Relaxed structures: Ag3SO4F

In Ag3SO4F, every Ag atom was replaced by Li, Cu or Au. Each began in the structure of Ag3SO4F, and the atoms and the lattice relaxed within its symmetry.

Ag3SO4F (P-43m), relaxed in r2SCAN (VASP):
{"group": "P-43m", "cell": {"a": 4.988}, "sites": [["Ag", "3c", 0, 0.5, 0.5], ["F", "1b", 0.5, 0.5, 0.5], ["O", "4e", 0.1715, 0.1715, 0.1715], ["S", "1a", 0, 0, 0]]}

Li3SO4F (P-43m), unstable to distortion according to a learned potential, relaxed in PBEsol (VASP):
{"group": "P-43m", "cell": {"a": 4.49}, "sites": [["F", "1b", 0.5, 0.5, 0.5], ["Li", "3c", 0, 0.5, 0.5], ["O", "4e", 0.1907, 0.1907, 0.1907], ["S", "1a", 0, 0, 0]]}

Cu3SO4F (P-43m), unstable to distortion according to a learned potential, relaxed in PBEsol (VASP):
{"group": "P-43m", "cell": {"a": 4.61}, "sites": [["Cu", "3c", 0, 0.5, 0.5], ["F", "1b", 0.5, 0.5, 0.5], ["O", "4e", 0.1875, 0.1875, 0.1875], ["S", "1a", 0, 0, 0]]}

Au3SO4F (P-43m), unstable to distortion according to a learned potential, relaxed in PBEsol (VASP):
{"group": "P-43m", "cell": {"a": 5.004}, "sites": [["Au", "3c", 0, 0.5, 0.5], ["F", "1b", 0.5, 0.5, 0.5], ["O", "4e", 0.1727, 0.1727, 0.1727], ["S", "1a", 0, 0, 0]]}
